Relaxed surfaces of BPd2 (Pnnm)

Miller indices refer to the conventional cell with roughly a = 4.7 Å, b = 5.1 Å, c = 3.1 Å. A slab's termination, or an adsorbate's site, needn't be the most stable one. Unless it was free, the lattice is the bulk crystal's, which may come from another functional.

A (110) slab (10 B and 20 Pd atoms), relaxed in r2SCAN:
30
Lattice="3.1454 0 0 0 6.9712 0 0 0 30.954" pbc="T T F"
Pd 0 6.394 7.265
Pd 1.573 1.732 8.249
B 0 3.097 8.482
B 1.573 6.572 8.558
Pd 1.573 4.432 8.79
Pd 0 6.802 9.974
Pd 0 2.656 10.601
Pd 1.573 4.952 11.673
B 1.573 2.839 11.994
B 0 6.323 12.019
Pd 1.573 0.73 12.335
Pd 0 3.035 13.394
Pd 0 5.822 14.086
Pd 1.573 1.169 15.163
B 0 2.541 15.477
B 1.573 6.027 15.477
Pd 1.573 3.913 15.791
Pd 0 6.232 16.868
Pd 0 2.047 17.56
Pd 1.573 4.353 18.619
B 0 5.731 18.935
B 1.573 2.244 18.96
Pd 1.573 0.131 19.281
Pd 0 2.426 20.353
Pd 0 5.252 20.98
Pd 1.573 0.651 22.164
B 1.573 5.482 22.396
B 0 1.985 22.472
Pd 1.573 3.35 22.705
Pd 0 5.66 23.689

A (010) slab (6 B and 12 Pd atoms), relaxed in r2SCAN:
18
Lattice="3.1454 0 0 0 4.7015 0 0 0 28.7575" pbc="T T F"
Pd 1.573 1.168 7.356
B 0 4.686 7.944
Pd 1.573 3.539 8.731
Pd 0 1.205 9.742
B 1.573 2.357 10.529
Pd 0 3.512 11.321
Pd 1.573 1.148 12.29
B 0 0 13.096
Pd 1.573 3.542 13.891
Pd 0 1.191 14.867
B 1.573 2.35 15.662
Pd 0 3.499 16.468
Pd 1.573 1.161 17.437
B 0 0.006 18.228
Pd 1.573 3.555 19.015
Pd 0 1.188 20.027
B 1.573 2.335 20.813
Pd 0 3.518 21.402

A (120) slab (20 B and 40 Pd atoms), relaxed in r2SCAN:
60
Lattice="6.2908 0 0 0 10.7196 0 0 0 25.5675" pbc="T T F"
B 1.573 0.83 7.756
Pd 1.573 9.57 8.142
Pd 4.718 9.558 8.196
Pd 3.15 4.179 8.267
Pd 6.287 4.179 8.267
B 3.166 8.208 8.257
B 6.27 8.208 8.257
Pd 3.314 1.38 8.416
Pd 6.122 1.38 8.416
Pd 1.573 6.85 8.495
Pd 4.718 6.829 8.497
B 1.573 4.907 9.374
B 4.718 4.906 9.383
Pd 1.573 3.033 10.429
Pd 4.718 3.031 10.416
Pd 0.004 8.48 10.416
Pd 3.142 8.48 10.416
B 0.003 1.634 10.475
B 3.143 1.634 10.475
Pd 1.573 0.241 10.695
Pd 4.718 0.242 10.722
Pd 0.004 5.581 10.669
Pd 3.141 5.581 10.669
B 1.573 9.072 11.689
B 4.718 9.066 11.688
Pd 0.004 1.858 12.62
Pd 3.141 1.858 12.62
Pd 4.718 7.172 12.644
Pd 1.573 7.176 12.653
B 0 5.777 12.784
B 3.145 5.777 12.784
Pd 1.573 4.381 12.924
Pd 4.718 4.377 12.915
Pd 3.15 9.696 12.947
Pd 6.286 9.696 12.947
B 1.573 2.487 13.88
B 4.718 2.481 13.878
Pd 1.573 0.591 14.845
Pd 4.718 0.593 14.872
Pd 3.149 5.972 14.898
Pd 6.287 5.972 14.898
Pd 4.718 8.52 15.139
B 3.148 9.92 15.092
B 6.288 9.92 15.092
Pd 3.149 3.073 15.152
Pd 6.287 3.073 15.152
Pd 1.573 8.522 15.152
B 1.573 6.648 16.185
B 4.718 6.647 16.194
Pd 1.573 4.725 17.07
Pd 4.718 4.704 17.073
Pd 0.169 10.173 17.152
Pd 2.977 10.173 17.152
B 0.02 3.346 17.311
B 3.125 3.346 17.311
Pd 0.004 7.374 17.3
Pd 3.141 7.374 17.3
Pd 1.573 1.995 17.371
Pd 4.718 1.983 17.425
B 4.718 0.003 17.812

A (101) slab (10 B and 20 Pd atoms), relaxed in r2SCAN:
30
Lattice="5.1472 0 0 0 5.6567 0 0 0 26.0689" pbc="T T F"
Pd 3.33 2.744 7.362
Pd 4.39 5.573 7.362
B 5.135 1.806 7.752
B 2.586 4.634 7.752
Pd 1.739 0.76 8.429
Pd 0.834 3.588 8.429
Pd 4.377 1.677 9.766
Pd 3.344 4.506 9.766
B 2.57 0.702 10.4
B 0.004 3.531 10.4
Pd 1.765 2.511 11.085
Pd 0.809 5.34 11.085
Pd 3.377 0.592 12.359
Pd 4.344 3.42 12.359
B 2.574 2.419 13.034
B 0 5.247 13.034
Pd 0.804 1.417 13.71
Pd 1.77 4.246 13.71
Pd 3.383 2.326 14.984
Pd 4.338 5.155 14.984
B 5.143 1.307 15.669
B 2.577 4.135 15.669
Pd 1.804 0.332 16.303
Pd 0.77 3.16 16.303
Pd 4.313 1.249 17.64
Pd 3.408 4.077 17.64
B 2.561 0.203 18.317
B 0.012 3.031 18.317
Pd 1.817 2.093 18.707
Pd 0.757 4.921 18.707
